Relaxed structures from a DFT study of the reaction Si-N + HF → Si-F + H-N of one molecule with one Si-N bond in hydrogenated amorphous silicon carbonitride (SiCN:H) with 39% H (modelled as Si36N22C28H54)

They can include metastable forms, forms that only their symmetry keeps from distorting, and reference structures, such as a clean host or a free molecule. Many lattices were held, and may come from another functional. Learned potentials proposed many of the starting structures, and made any amorphous part.

A cell of the film after the gas was taken out (28 C, 54 H, 22 N and 36 Si atoms), relaxed in r2SCAN+rVV10:
140
Lattice="11.5693 0.2679 -0.4327 0.2692 11.4984 0.0281 -0.4302 0.0328 11.6362" pbc="T T T"
C 7.863 11.113 0.115
Si 8.806 1.029 0.315
H 8.26 3.443 0.282
C 5.362 6.935 0.331
N 4.949 3.028 0.395
H 0.388 3.502 0.568
H 0.467 5.403 0.584
H 11.407 8.499 0.724
H 3.552 9.782 0.706
C 0.175 2.457 0.78
Si 3.403 3.717 0.949
C 8.004 2.639 0.99
H 11.009 2.748 1.15
Si 3.663 6.828 1.083
H 6.133 6.874 1.106
C 0.721 8.882 1.13
H 4.773 10.861 1.08
C 5.04 0.296 1.24
Si 1.755 1.548 1.192
Si 0.339 10.711 1.197
C 10.158 0.334 1.556
Si 6.264 3.122 1.559
Si 6.968 11.065 1.817
N 1.775 11.459 1.846
H 10.7 1.228 1.894
H 8.571 2.89 1.905
H 6.418 4.553 1.938
C 3.348 5.235 1.967
C 2.893 2.444 2.274
H 4.052 8.952 2.312
H 11.55 6.898 2.424
C 3.455 8.051 2.498
Si 4.3 1.284 2.608
H 4.265 5.084 2.565
Si 1.642 8.468 2.713
N 6.266 9.815 2.853
N 7.777 0.401 2.966
N 5.708 2.25 2.98
H 6.859 9.027 3.119
Si 9.672 11.295 3.229
H 9.619 9.807 3.297
Si 2.103 5.499 3.434
C 0.898 6.913 3.384
Si 2.104 11.35 3.526
H 5.618 6.771 3.672
N 1.448 9.795 3.825
C 3.638 0.106 3.913
Si 2.073 2.675 3.912
N 1.126 4.125 3.913
Si 6.861 1.461 4
Si 4.284 7.337 4.047
N 1.026 1.279 4.142
H 7.304 3.638 4.279
Si 5.33 10.398 4.25
H 0.624 7.043 4.441
N 7.711 2.785 4.662
H 10.751 5.732 4.687
N 3.324 5.93 4.656
H 1.149 9.514 4.746
N 10.527 11.739 4.796
Si 11.362 1.595 4.905
N 10.485 3.098 4.919
H 5.433 4.427 4.988
C 5.899 0.398 5.171
Si -0.033 4.227 5.25
C 4.733 8.818 5.178
H 9.533 8.653 5.266
C 3.214 2.788 5.448
Si 4.15 1.079 5.473
Si 4.048 4.549 5.51
H 8.561 5.605 5.551
Si 8.945 3.145 5.796
H 3.854 9.114 5.769
H 5.497 8.479 5.896
H 8.334 9.778 5.926
H 6.501 0.237 6.073
C 9.323 9.336 6.095
H 1.523 10.147 6.237
Si 10.648 10.643 6.237
H 0.785 8.526 6.329
C 8.652 4.893 6.379
N 0.924 4.219 6.696
N 0.725 1.456 6.806
H 1.477 5.067 6.831
C 0.784 9.533 6.772
Si 1.893 2.788 6.881
H 7.712 4.92 6.945
N 3.8 0.301 6.961
H 9.452 5.245 7.04
H 9.278 8.741 7.014
H 4.485 10.868 7.018
N 8.518 2.113 7.184
N 4.051 4.956 7.189
H 7.555 2.452 7.325
H 4.163 5.93 7.453
C 10.623 11.515 7.925
H 5.487 2.92 7.981
H 7.171 11.023 7.971
H 2.879 8.659 8.32
Si 0.322 0.852 8.361
Si 8.802 0.938 8.427
Si 4.305 3.744 8.395
Si 1.659 9.517 8.421
Si 3.286 0.793 8.511
C 2.804 2.628 8.494
H 0.744 6.091 8.725
N 7.746 11.347 8.743
H 11.252 5.024 8.779
C 2.043 11.277 8.905
H 10.861 6.707 9.224
H 9.267 8.63 9.194
H 5.567 1.131 9.335
N 0.178 2.18 9.539
C 0.103 5.716 9.529
Si 10.899 10.368 9.45
H 4.634 4.416 9.668
N 0.612 8.9 9.689
C 4.661 0.717 9.786
H 6.649 9.293 9.868
C 9.396 9.381 9.989
H 5.16 11.157 10.011
Si 1.774 2.707 10.064
H 8.507 2.673 10.093
Si 7.766 10.249 10.126
C 8.986 1.686 10.185
Si 10.788 1.847 10.452
H 3.57 9.475 10.652
Si 1.9 11.279 10.735
H 9.658 8.819 10.892
N 1.993 4.085 11.127
Si 1.044 5.545 11.114
C 0.037 11.303 11.1
H 6.337 0.199 11.248
C 2.303 1.391 11.269
H 5.092 6.149 11.256
Si 1.361 8.533 11.25
C 2.75 9.741 11.329
Si 4.139 1.411 11.447
H 5.066 7.914 11.432
N 1.998 6.944 11.456

A cell of the film with the gas or its products, at a minimum along the reaction's path (28 C, 1 F, 55 H, 22 N and 36 Si atoms), relaxed in r2SCAN+rVV10:
142
Lattice="11.2074 -0.1609 0 -0.1613 11.5685 -0.4409 -0.002 -0.445 11.0987" pbc="T T T"
C 1.002 7.96 -0.153
C 5.579 8.333 -0.242
Si 3.721 2.139 -0.021
H 0.085 8.49 0.145
N 3.336 3.823 0.231
N 8.151 6.771 0.151
N 6.511 10.943 0.171
C 5.622 2.374 0.328
Si 4.684 6.834 0.418
Si 7.469 5.203 0.498
H 10.055 10.54 0.597
H 6.281 0.299 0.711
N 5.726 5.433 0.695
H 1.541 7.639 0.733
N 9.047 10.542 0.746
Si 2.853 11.028 0.85
H 8.632 7.198 0.938
Si 5.813 9.646 0.998
Si 4.884 3.977 1.073
H 5.903 1.797 1.219
N 3.189 1.191 1.329
H 0.627 11.238 1.41
N 4.303 10.221 1.675
H 3.061 8.066 1.765
H 0.33 2.216 1.904
H 8.108 3.258 1.869
C 3.707 7.206 1.938
C 8.157 4.346 2.017
C 1.412 10.731 1.979
N 7.054 9.151 2.145
H 1.137 9.672 2.079
H 9.21 4.608 2.173
H 3.076 6.337 2.155
Si 8.612 9.932 2.332
H 0.429 4.764 2.558
H 7.491 7.715 2.605
H 9.612 8.883 2.636
H 10.406 11.07 2.584
C 4.29 3.607 2.777
H 4.315 7.429 2.81
Si 3.47 1.929 2.937
H 7.62 4.618 2.929
H 3.589 4.408 3.042
F 7.918 6.922 3.032
H 6.613 9.349 3.069
H 5.721 1.22 3.32
Si 0.448 2.547 3.35
Si 4.426 10.718 3.349
N 0.511 4.264 3.437
H 5.083 3.616 3.526
C 4.769 0.949 3.796
H 1.227 7.244 3.803
H 5.683 7.456 3.892
N 8.462 10.875 3.903
H 9.403 2.196 4.009
C 1.978 1.756 4.096
Si 1.736 -0.161 4.167
N 10.283 1.738 4.244
H 3.795 6.123 4.169
N 5.798 10.058 4.307
N 2.945 10.511 4.263
Si 10.204 0.008 4.353
H 7.149 1.9 4.663
C 1.29 6.844 4.826
N 0.208 11.162 4.827
H 5.082 4.714 4.921
Si 0.522 5.126 4.934
H 9.38 5.701 4.899
Si 5.684 8.425 4.999
Si 7.112 11.088 5.027
Si 3.108 6.802 5.263
H 8.13 8.173 5.272
H 0.716 7.531 5.461
Si 4.982 1.28 5.608
C 6.84 1.362 5.569
C 10.001 5.13 5.601
H 9.553 4.137 5.723
C 3.991 8.388 5.819
Si 2.201 2.549 5.853
C 7.291 7.936 5.94
Si 3.373 10.174 5.902
N 1.529 4.163 5.975
H 7.269 4.545 5.97
H 7.239 6.842 6.027
Si 4.854 4.388 6.342
C 4.013 2.65 6.435
H 9.506 1.91 6.522
H 9.964 5.635 6.574
N 4.67 -0.099 6.702
C 6.694 4.158 6.823
H 0.169 2.178 6.904
C 3.655 5.813 6.863
C 7.283 10.651 6.903
Si 0.726 -0.113 6.985
C 1.123 1.686 7.14
Si 7.218 2.356 7.096
C 2.038 10.432 7.168
H 1.595 9.444 7.324
Si 2.044 5.021 7.402
Si 4.174 7.506 7.433
H 10.122 9.724 7.386
C 8.971 1.875 7.478
Si 7.183 8.852 7.553
C 10.317 10.781 7.62
H 6.978 4.776 7.682
H 1.068 6.12 7.661
Si 5.842 -0.174 7.998
N 5.667 8.128 8.044
Si 8.828 0.131 8.194
H 9.518 2.483 8.208
Si 4.444 2.281 8.262
C 6.14 1.594 8.43
H 10.751 10.766 8.635
Si 1.581 2.268 8.836
N 2.036 3.966 8.794
N 3.272 8.124 8.824
H 0.703 8.773 8.759
Si 2.946 11.029 8.773
N 4.656 3.86 8.934
C 4.76 10.593 8.973
H 6.951 6.235 9.129
H 7.888 4.067 9.239
H 9.144 8.593 9.181
C 3.135 1.324 9.346
H 5.579 4.098 9.284
C 8.067 8.804 9.293
Si 4.823 8.786 9.389
H 3.304 6.627 9.679
Si 1.835 8.613 9.699
H 0.462 2.062 9.802
Si 3.316 4.329 9.909
C 8.37 0.457 10.023
Si 6.984 1.868 10.087
Si 7.253 7.295 10.122
C 7.891 3.545 10.203
H 5.146 -0.341 10.273
N 2.369 10.183 10.292
H 9.28 0.918 10.45
H 8.959 3.336 10.384
N 3.483 5.913 10.387
H 0.682 6.613 10.407
Si 8.005 10.38 10.466

A cell of the film with the gas or its products, at a minimum along the reaction's path (28 C, 1 F, 55 H, 22 N and 36 Si atoms), relaxed in r2SCAN+rVV10:
142
Lattice="11.2074 -0.1609 0 -0.1613 11.5685 -0.4409 -0.002 -0.445 11.0987" pbc="T T T"
C 0.955 7.971 -0.194
C 5.501 8.343 -0.247
Si 3.684 2.138 -0.016
H 0.045 8.522 0.086
N 3.29 3.822 0.228
N 8.076 6.799 0.177
C 5.581 2.38 0.349
N 6.501 10.954 0.251
Si 4.607 6.849 0.413
Si 7.405 5.246 0.548
H 6.223 0.291 0.728
N 5.658 5.453 0.701
H 1.465 7.639 0.704
H 10.027 10.689 0.713
N 9.023 10.57 0.815
Si 2.82 11.024 0.848
H 8.626 7.236 0.909
Si 5.758 9.641 1.011
Si 4.827 3.986 1.078
H 5.854 1.805 1.244
N 3.152 1.188 1.331
H 0.597 11.241 1.423
H 2.978 8.08 1.749
N 4.255 10.229 1.672
H 0.308 2.198 1.911
C 3.634 7.231 1.936
N 7.036 9.104 2.041
C 1.384 10.726 1.981
H 1.107 9.667 2.074
H 9.116 4.512 2.219
C 8.026 4.609 2.191
H 3.013 6.359 2.171
H 7.595 3.615 2.385
F 10.441 6.733 2.374
Si 8.503 9.933 2.364
H 0.278 4.76 2.586
H 10.114 7.613 2.552
H 6.889 8.252 2.578
H 10.402 10.993 2.616
H 9.487 8.843 2.723
C 4.223 3.621 2.779
H 4.239 7.48 2.805
Si 3.446 1.924 2.94
H 3.49 4.401 3.019
H 7.72 5.265 3.015
H 5.716 1.247 3.325
Si 4.437 10.726 3.342
Si 0.433 2.534 3.356
N 0.49 4.249 3.437
H 4.999 3.66 3.545
C 4.764 0.964 3.796
H 1.261 7.213 3.777
H 5.768 7.452 3.856
N 8.446 10.864 3.916
H 9.385 2.155 4.012
C 1.963 1.745 4.102
Si 1.729 -0.172 4.172
N 10.271 1.703 4.243
H 3.853 6.106 4.159
N 5.792 10.084 4.298
N 2.95 10.52 4.258
Si 10.198 -0.024 4.361
H 7.149 1.915 4.686
C 1.328 6.83 4.804
N 0.202 11.138 4.837
H 5.133 4.695 4.934
Si 0.533 5.127 4.922
H 9.399 5.726 4.924
Si 5.719 8.46 4.952
Si 7.088 11.087 5.027
Si 3.142 6.788 5.238
H 8.174 8.21 5.313
H 0.768 7.533 5.436
Si 4.978 1.284 5.613
C 6.836 1.369 5.586
C 10.024 5.155 5.621
H 9.567 4.168 5.755
C 4.022 8.38 5.781
Si 2.198 2.543 5.853
C 7.306 7.958 5.939
Si 3.386 10.172 5.889
N 1.53 4.157 5.963
H 7.292 4.566 6.041
H 7.254 6.864 6.029
C 4.011 2.652 6.442
Si 4.866 4.383 6.355
H 9.505 1.914 6.563
H 10.006 5.668 6.59
N 4.664 -0.088 6.717
H 0.162 2.166 6.891
C 6.697 4.159 6.87
C 3.665 5.808 6.85
C 7.275 10.66 6.915
Si 0.724 -0.125 6.991
C 1.115 1.677 7.134
Si 7.213 2.354 7.121
C 2.045 10.424 7.158
H 1.602 9.436 7.312
Si 2.047 5.02 7.386
Si 4.176 7.507 7.407
H 10.121 9.722 7.431
C 8.964 1.877 7.515
H 1.079 6.126 7.641
Si 7.171 8.868 7.567
C 10.315 10.784 7.642
H 6.961 4.752 7.753
Si 5.834 -0.165 8.013
N 5.655 8.137 8.041
Si 8.819 0.129 8.221
Si 4.431 2.283 8.272
H 9.504 2.486 8.25
C 6.131 1.603 8.457
H 0.684 8.789 8.727
H 10.757 10.786 8.655
Si 1.564 2.265 8.827
N 2.017 3.962 8.776
N 3.248 8.126 8.785
Si 2.938 11.028 8.77
N 4.633 3.863 8.948
C 4.753 10.596 8.984
H 6.9 6.243 9.155
H 9.106 8.584 9.236
C 3.116 1.323 9.347
H 5.551 4.102 9.309
C 8.03 8.813 9.33
H 7.936 4.066 9.359
Si 4.785 8.786 9.377
H 3.26 6.62 9.655
Si 1.812 8.615 9.67
H 0.445 2.064 9.794
Si 3.278 4.328 9.907
C 8.35 0.451 10.057
Si 6.961 1.867 10.128
Si 7.184 7.315 10.143
H 5.131 -0.347 10.293
C 7.88 3.533 10.317
N 2.354 10.176 10.283
N 3.418 5.917 10.38
H 0.621 6.628 10.368
H 9.256 0.919 10.483
H 8.936 3.307 10.546
Si 7.983 10.384 10.519

A cell of the film with the gas or its products, at a minimum along the reaction's path (28 C, 1 F, 55 H, 22 N and 36 Si atoms), relaxed in r2SCAN+rVV10:
142
Lattice="11.2074 -0.1609 0 -0.1613 11.5685 -0.4409 -0.002 -0.445 11.0987" pbc="T T T"
C 0.966 7.969 -0.23
Si 3.652 2.14 -0.054
N 7.969 6.789 0.134
H 0.057 8.507 0.08
N 3.277 3.828 0.185
C 5.541 2.339 0.336
Si 4.563 6.819 0.35
H 8.943 7.011 0.316
Si 7.372 5.207 0.531
N 6.588 10.754 0.462
N 5.635 5.432 0.627
H 10.127 10.249 0.559
H 1.516 7.658 0.652
N 9.137 10.229 0.814
Si 2.727 11.067 0.799
Si 5.534 9.538 0.947
Si 4.81 3.967 1.045
H 5.754 1.695 1.197
H 6.598 0.109 1.294
N 3.074 1.223 1.293
H 0.469 11.079 1.451
N 4.136 10.265 1.603
H 3.009 8.061 1.804
C 3.607 7.154 1.893
H 8.025 7.71 1.945
H 0.116 2.241 1.986
C 1.355 10.697 1.959
H 2.93 6.308 2.055
F 6.106 8.59 2.104
H 1.247 9.616 2.097
C 7.999 4.644 2.198
H 9.092 4.692 2.275
H 7.707 3.599 2.376
H 0.456 4.813 2.547
Si 9.092 9.719 2.531
C 4.194 3.637 2.745
N 8.539 8.12 2.72
H 4.251 7.268 2.758
H 10.516 9.592 2.833
Si 3.409 1.944 2.905
H 10.644 0.095 2.981
H 3.46 4.419 2.972
H 7.573 5.256 3.002
H 5.704 1.297 3.283
Si 4.427 10.741 3.285
Si 0.361 2.609 3.406
N 0.449 4.326 3.436
H 4.961 3.679 3.52
H 8.079 7.856 3.581
C 4.758 0.982 3.746
H 1.22 7.263 3.768
H 5.759 7.335 3.915
N 8.568 10.848 3.897
Si 1.702 -0.147 4.128
C 1.93 1.777 4.06
H 3.809 6.063 4.118
N 5.839 10.076 4.191
N 2.946 10.558 4.217
Si 10.215 0.183 4.382
H 9.417 2.466 4.441
N 10.275 1.922 4.494
H 7.174 1.918 4.667
C 1.312 6.869 4.791
N 0.198 11.204 4.81
H 5.162 4.691 4.907
Si 0.524 5.17 4.933
Si 5.74 8.448 4.884
H 9.369 5.695 4.962
Si 7.153 11.06 4.954
Si 3.136 6.793 5.186
H 0.778 7.576 5.439
H 8.234 8.249 5.372
Si 5 1.267 5.574
C 6.87 1.343 5.553
C 10.037 5.208 5.684
C 4.023 8.39 5.708
Si 2.198 2.55 5.821
Si 3.381 10.177 5.839
N 1.539 4.174 5.933
H 9.612 4.235 5.949
C 7.327 7.964 5.919
H 7.315 4.53 6.022
H 7.288 6.868 5.986
Si 4.883 4.373 6.326
C 4.024 2.639 6.405
H 10.051 5.821 6.593
N 4.686 -0.112 6.672
H 9.552 1.871 6.682
C 6.714 4.125 6.849
C 3.674 5.809 6.805
H 0.167 2.184 6.851
C 7.285 10.643 6.888
Si 0.722 -0.109 6.959
C 1.114 1.69 7.108
Si 7.226 2.316 7.117
C 2.05 10.435 7.117
Si 4.161 7.515 7.332
H 1.603 9.448 7.272
Si 2.059 5.027 7.353
H 10.16 9.707 7.434
Si 7.156 8.863 7.533
C 8.953 1.838 7.597
H 1.102 6.141 7.616
C 10.331 10.775 7.64
H 6.982 4.717 7.732
Si 5.843 -0.186 7.981
N 5.626 8.154 7.97
Si 4.437 2.268 8.241
Si 8.813 0.071 8.264
C 6.132 1.575 8.447
H 9.456 2.452 8.354
H 10.796 10.788 8.643
N 2.013 3.961 8.734
N 3.212 8.136 8.707
H 0.646 8.775 8.679
Si 2.936 11.037 8.735
Si 1.557 2.269 8.792
N 4.635 3.853 8.908
H 6.764 6.206 9.045
C 4.761 10.6 8.979
H 9.066 8.492 9.202
C 3.108 1.326 9.307
H 5.55 4.084 9.281
C 7.994 8.738 9.302
Si 4.743 8.786 9.291
H 7.962 3.956 9.379
H 3.252 6.607 9.572
Si 1.786 8.624 9.61
H 0.447 2.073 9.771
Si 3.273 4.317 9.856
Si 7.09 7.258 10.04
C 8.318 0.316 10.132
Si 6.938 1.782 10.148
N 2.311 10.189 10.228
H 5.172 -0.379 10.312
N 3.38 5.91 10.309
H 0.648 6.618 10.337
C 7.881 3.448 10.35
H 9.213 0.815 10.553
H 8.927 3.212 10.611
Si 8.018 10.205 10.609
C 5.424 7.87 10.737

A cell of the film after the reaction (28 C, 1 F, 55 H, 22 N and 36 Si atoms), relaxed in r2SCAN+rVV10:
142
Lattice="11.2074 -0.1609 0 -0.1613 11.5685 -0.4409 -0.002 -0.445 11.0987" pbc="T T T"
C 5.461 8.334 -0.315
C 0.97 7.939 -0.239
Si 3.655 2.132 -0.045
H 0.044 8.45 0.064
N 3.269 3.818 0.192
N 8.031 6.801 0.179
C 5.548 2.354 0.34
Si 4.587 6.835 0.372
N 6.531 10.902 0.379
Si 7.378 5.239 0.537
H 9.937 9.863 0.537
H 1.511 7.624 0.647
N 5.628 5.436 0.664
H 6.275 0.253 0.802
N 9.006 10.153 0.848
Si 2.73 11.046 0.806
Si 5.587 9.627 0.931
H 8.436 7.274 0.998
Si 4.8 3.974 1.052
H 5.797 1.775 1.24
N 3.085 1.202 1.299
H 0.456 10.993 1.438
N 4.157 10.252 1.62
H 2.98 8.076 1.75
C 3.634 7.22 1.906
H 0.135 2.215 1.974
F 6.477 8.883 2.049
C 1.354 10.66 1.961
H 3.015 6.347 2.142
H 1.283 9.578 2.12
C 7.993 4.618 2.193
H 7.7 3.566 2.329
H 9.086 4.661 2.275
H 0.496 4.783 2.538
Si 9.018 9.659 2.566
C 4.184 3.624 2.749
H 4.269 7.444 2.76
H 10.458 9.475 2.798
Si 3.408 1.929 2.91
N 8.638 7.998 2.857
H 10.621 0.018 2.96
H 3.448 4.404 2.978
H 7.559 5.189 3.023
H 7.716 7.63 3.049
H 5.702 1.273 3.284
Si 4.424 10.74 3.298
Si 0.363 2.585 3.396
N 0.442 4.303 3.43
H 9.344 7.538 3.423
H 4.951 3.669 3.524
H 1.258 7.234 3.74
C 4.755 0.977 3.755
H 5.771 7.41 3.842
N 8.54 10.831 3.885
Si 1.694 -0.167 4.127
C 1.926 1.758 4.062
H 3.841 6.082 4.113
N 5.821 10.079 4.218
N 2.94 10.545 4.221
Si 10.2 0.152 4.359
H 9.398 2.422 4.367
N 10.262 1.891 4.463
H 7.168 1.91 4.665
C 1.324 6.849 4.77
N 0.182 11.188 4.804
H 5.163 4.683 4.905
Si 0.532 5.15 4.925
Si 5.733 8.454 4.897
H 9.345 5.629 4.969
Si 7.141 11.056 4.964
Si 3.148 6.785 5.188
H 8.176 8.202 5.313
H 0.788 7.567 5.405
Si 4.997 1.266 5.579
C 6.867 1.34 5.556
C 10.047 5.184 5.687
C 4.022 8.382 5.721
Si 2.199 2.538 5.822
Si 3.379 10.173 5.845
N 1.543 4.162 5.932
C 7.302 7.948 5.923
H 9.648 4.207 5.98
H 7.312 4.53 6.024
H 7.24 6.853 6.003
Si 4.883 4.368 6.324
C 4.023 2.637 6.41
H 10.055 5.819 6.58
N 4.677 -0.109 6.679
H 9.545 1.877 6.659
C 3.677 5.802 6.804
H 0.167 2.178 6.856
C 6.712 4.126 6.851
C 7.282 10.639 6.89
Si 0.713 -0.117 6.955
C 1.114 1.682 7.11
Si 7.225 2.317 7.116
C 2.041 10.425 7.116
Si 4.168 7.505 7.348
H 1.596 9.438 7.273
Si 2.063 5.019 7.353
H 10.147 9.705 7.428
Si 7.161 8.853 7.542
C 8.956 1.842 7.581
H 1.102 6.132 7.606
C 10.326 10.771 7.636
H 6.977 4.719 7.733
Si 5.84 -0.188 7.982
N 5.637 8.129 7.992
Si 4.437 2.267 8.247
Si 8.814 0.079 8.257
H 9.463 2.454 8.336
C 6.133 1.575 8.449
H 10.789 10.78 8.639
N 2.02 3.961 8.739
N 3.225 8.122 8.726
H 0.656 8.765 8.682
Si 2.929 11.026 8.734
Si 1.561 2.266 8.796
N 4.637 3.85 8.92
C 4.751 10.587 8.965
H 6.862 6.205 9.127
H 9.08 8.537 9.214
C 3.11 1.317 9.313
H 5.555 4.083 9.287
Si 4.761 8.773 9.313
C 8.004 8.771 9.309
H 7.952 4.003 9.367
H 3.251 6.611 9.607
Si 1.791 8.609 9.618
H 0.448 2.075 9.772
Si 3.278 4.319 9.869
C 8.338 0.358 10.121
Si 6.95 1.817 10.143
Si 7.16 7.28 10.109
N 2.315 10.176 10.233
H 5.137 -0.363 10.281
C 7.873 3.493 10.337
N 3.403 5.91 10.335
H 0.662 6.589 10.32
H 9.24 0.853 10.529
H 8.923 3.266 10.592
Si 7.987 10.259 10.605
